Relaxed structures: I-42m Zr3GeO8(001) on Fd-3m C(100)

1 cell of Zr3GeO8(001) on 4 of C(100), with [010] along [011]; the film is strained by +0.5% and +0.5% in the plane and −0.1% along its normal. The learned potential PET-MAD placed the film on the substrate, for up to three pairs of terminations. DFT then relaxed up to 6 Å on each side of the interface, with the rest of the substrate held and the rest of the film rigid, and the same atoms of each slab alone.

The slab of Fd-3m C(100) alone (64 C and 8 H atoms), relaxed in r2SCAN+rVV10:
72
Lattice="5.0329 0 0 0 5.0329 0 0 0 28" pbc="T T F"
H 2.271 1.26 6.945
H 4.787 1.26 6.945
H 2.271 3.776 6.945
H 4.787 3.776 6.945
H 1.155 1.256 7.71
H 3.671 1.256 7.71
H 1.155 3.772 7.71
H 3.671 3.772 7.71
C 0.148 1.259 7.962
C 2.665 1.259 7.962
C 0.148 3.776 7.962
C 2.665 3.776 7.962
C 2.511 0.001 8.797
C 5.028 0.001 8.797
C 2.511 2.517 8.797
C 5.028 2.517 8.797
C 1.256 0 9.696
C 3.773 0 9.696
C 1.256 2.517 9.696
C 3.773 2.517 9.696
C 1.259 1.258 10.579
C 3.775 1.258 10.579
C 1.259 3.775 10.579
C 3.775 3.775 10.579
C 0 1.258 11.467
C 2.516 1.258 11.467
C 0 3.774 11.467
C 2.516 3.774 11.467
C 0 0 12.353
C 2.517 0 12.353
C 0 2.517 12.353
C 2.517 2.517 12.353
C 1.258 0 13.243
C 3.775 0 13.243
C 1.258 2.517 13.243
C 3.775 2.517 13.243
C 1.258 1.258 14.133
C 3.775 1.258 14.133
C 1.258 3.775 14.133
C 3.775 3.775 14.133
C 0 1.258 15.022
C 2.517 1.258 15.022
C 0 3.775 15.022
C 2.517 3.775 15.022
C 0 0 15.912
C 2.517 0 15.912
C 0 2.517 15.912
C 2.517 2.517 15.912
C 1.258 0 16.802
C 3.775 0 16.802
C 1.258 2.517 16.802
C 3.775 2.517 16.802
C 1.242 1.258 17.693
C 3.785 1.258 17.689
C 1.244 3.775 17.69
C 3.79 3.775 17.693
C 2.515 1.259 18.515
C 2.516 3.777 18.513
C 5.027 1.259 18.658
C 0.003 3.776 18.661
C 2.514 0.001 19.349
C 2.518 2.519 19.347
C 0.001 0.002 19.606
C 0.002 2.516 19.605
C 1.349 0.004 20.411
C 3.682 0.003 20.408
C 1.352 2.519 20.408
C 3.685 2.52 20.408
C 1.831 1.262 21.088
C 3.206 1.262 21.087
C 1.829 3.778 21.087
C 3.204 3.777 21.087

The strained slab of I-42m Zr3GeO8(001) alone (4 Ge, 32 O and 12 Zr atoms), relaxed in r2SCAN+rVV10:
48
Lattice="5.0329 0 0 0 5.0329 0 0 0 33.6" pbc="T T F"
O 4.775 0.681 6.758
O 2.44 3.369 6.763
Ge 3.606 4.539 7.444
Zr 1.082 2.014 7.686
O 2.537 0.6 8.408
O 4.712 3.478 8.401
O 2.034 2.958 9.35
O 0.102 1.035 9.371
Zr 3.486 1.864 10.243
Zr 0.941 4.423 10.227
O 2.509 0.334 11.152
O 4.478 3.414 11.153
O 4.92 0.793 11.936
O 2.06 2.924 11.937
Ge 0.972 1.862 12.848
Zr 3.488 4.378 12.847
O 2.027 0.777 13.787
O 4.945 2.942 13.786
O 4.468 0.329 14.51
O 2.503 3.389 14.509
Zr 3.49 1.861 15.458
Zr 0.973 4.378 15.458
O 1.96 0.879 16.406
O 5.019 2.844 16.406
O 4.571 0.403 17.131
O 2.408 3.319 17.131
Zr 0.971 1.862 18.067
Ge 3.488 4.378 18.068
O 2.429 0.425 19.006
O 4.544 3.294 19.006
O 5.02 0.873 19.729
O 1.951 2.846 19.73
Zr 3.489 1.862 20.678
Zr 0.973 4.378 20.678
O 2.503 0.328 21.626
O 4.476 3.395 21.626
O 4.92 0.785 22.367
O 2.058 2.94 22.367
Ge 0.972 1.862 23.277
Zr 3.488 4.38 23.302
O 2.047 0.782 24.187
O 4.93 2.946 24.184
O 4.491 0.356 25.011
O 2.482 3.374 25.012
Zr 3.488 1.866 25.898
Zr 0.972 4.382 25.894
O 2.148 0.687 26.849
O 4.833 3.038 26.848

The interface (64 C, 4 Ge, 8 H, 32 O and 12 Zr atoms), relaxed in r2SCAN+rVV10:
120
Lattice="5.0329 0 0 0 5.0329 0 0 0 50.4" pbc="T T F"
H 2.271 1.26 7.451
H 4.787 1.26 7.451
H 2.271 3.776 7.451
H 4.787 3.776 7.451
H 1.155 1.256 8.216
H 3.671 1.256 8.216
H 1.155 3.772 8.216
H 3.671 3.772 8.216
C 0.148 1.259 8.468
C 2.665 1.259 8.468
C 0.148 3.776 8.468
C 2.665 3.776 8.468
C 2.511 0.001 9.303
C 5.028 0.001 9.303
C 2.511 2.517 9.303
C 5.028 2.517 9.303
C 1.256 0 10.202
C 3.773 0 10.202
C 1.256 2.517 10.202
C 3.773 2.517 10.202
C 1.259 1.258 11.086
C 3.775 1.258 11.086
C 1.259 3.775 11.086
C 3.775 3.775 11.086
C 0 1.258 11.974
C 2.516 1.258 11.974
C 0 3.774 11.974
C 2.516 3.774 11.974
C 0 0 12.86
C 2.517 0 12.86
C 0 2.517 12.86
C 2.517 2.517 12.86
C 1.258 0 13.749
C 3.775 0 13.749
C 1.258 2.517 13.749
C 3.775 2.517 13.749
C 1.258 1.258 14.639
C 3.775 1.258 14.639
C 1.258 3.775 14.639
C 3.775 3.775 14.639
C 0 1.258 15.529
C 2.517 1.258 15.529
C 0 3.775 15.529
C 2.517 3.775 15.529
C 0 0 16.418
C 2.517 0 16.418
C 0 2.517 16.418
C 2.517 2.517 16.418
C 1.258 0 17.308
C 3.775 0 17.308
C 1.258 2.517 17.308
C 3.775 2.517 17.308
C 1.252 1.261 18.197
C 3.781 1.258 18.2
C 1.25 3.772 18.195
C 3.78 3.775 18.197
C 2.515 1.26 19.043
C 2.513 3.775 19.038
C 0.005 1.257 19.138
C 0 3.772 19.134
C 2.522 2.523 19.894
C 2.501 5.03 19.884
C 0.007 2.516 20.068
C 5.028 5.028 20.06
C 3.675 0.007 20.842
C 1.356 2.524 20.878
C 3.699 2.511 20.895
C 1.332 5.014 20.898
C 1.721 1.258 21.648
C 3.34 1.24 21.706
C 3.353 3.795 21.663
C 1.688 3.762 21.764
O 4.032 3.981 22.909
O 1.281 1.311 23.028
Zr 3.15 0.62 23.923
Zr 0.649 3.162 23.854
O 4.131 2.098 24.815
O 2.124 4.085 24.82
O 4.609 4.58 25.416
O 1.704 1.661 25.501
Ge 0.624 0.59 26.418
Zr 3.135 3.093 26.419
O 4.588 1.646 27.364
O 1.685 4.554 27.362
O 2.156 2.121 28.083
O 4.133 4.094 28.055
Zr 3.135 0.581 29.02
Zr 0.618 3.098 29.02
O 4.668 1.568 29.969
O 1.601 4.628 29.969
O 2.076 2.016 30.693
O 4.192 4.179 30.694
Zr 0.618 0.58 31.63
Ge 3.135 3.096 31.631
O 4.215 2.037 32.568
O 2.05 4.152 32.569
O 1.602 1.559 33.293
O 4.662 4.628 33.292
Zr 3.135 0.581 34.24
Zr 0.618 3.098 34.24
O 4.117 2.111 35.189
O 2.152 4.084 35.189
O 1.676 1.663 35.913
O 4.593 4.532 35.913
Zr 3.135 3.096 36.85
Ge 0.618 0.58 36.851
O 4.567 1.635 37.789
O 1.699 4.553 37.788
O 2.156 2.123 38.546
O 4.113 4.066 38.548
Zr 3.138 0.582 39.469
Zr 0.621 3.099 39.477
O 4.686 1.55 40.358
O 1.59 4.647 40.357
O 2.053 2.012 41.294
O 4.223 4.186 41.293
Zr 0.622 0.581 42.019
Ge 3.138 3.098 42.251
O 1.97 4.268 42.949
O 4.307 1.931 42.951

The strained slab of I-42m Zr3GeO8(001) alone (4 Ge, 32 O and 12 Zr atoms), relaxed in r2SCAN+rVV10:
48
Lattice="5.0329 0 0 0 5.0329 0 0 0 33.6" pbc="T T F"
O 1.786 1.763 6.762
O 4.489 4.465 6.762
Zr 3.137 0.598 7.702
Zr 0.621 3.114 7.704
O 4.142 2.108 8.585
O 2.135 4.117 8.585
O 1.7 1.677 9.418
O 4.578 4.547 9.418
Ge 0.623 0.595 10.321
Zr 3.139 3.112 10.3
O 4.572 1.673 11.23
O 1.705 4.55 11.231
O 2.153 2.128 11.979
O 4.125 4.094 11.979
Zr 3.139 0.594 12.918
Zr 0.623 3.111 12.918
O 4.673 1.581 13.866
O 1.605 4.641 13.866
O 2.08 2.029 14.591
O 4.197 4.192 14.591
Zr 0.623 0.593 15.527
Ge 3.139 3.11 15.528
O 4.22 2.05 16.466
O 2.055 4.165 16.466
O 1.607 1.573 17.19
O 4.667 4.641 17.189
Zr 3.139 0.594 18.137
Zr 0.623 3.111 18.137
O 4.121 2.124 19.086
O 2.156 4.097 19.086
O 1.68 1.676 19.811
O 4.597 4.545 19.81
Ge 0.623 0.593 20.748
Zr 3.139 3.109 20.747
O 4.571 1.649 21.686
O 1.703 4.567 21.685
O 2.16 2.137 22.443
O 4.118 4.079 22.445
Zr 3.143 0.595 23.366
Zr 0.625 3.112 23.375
O 4.69 1.563 24.255
O 1.595 4.66 24.254
O 2.057 2.025 25.191
O 4.227 4.199 25.19
Zr 0.626 0.594 25.916
Ge 3.142 3.111 26.148
O 4.311 1.944 26.848
O 1.974 4.281 26.846
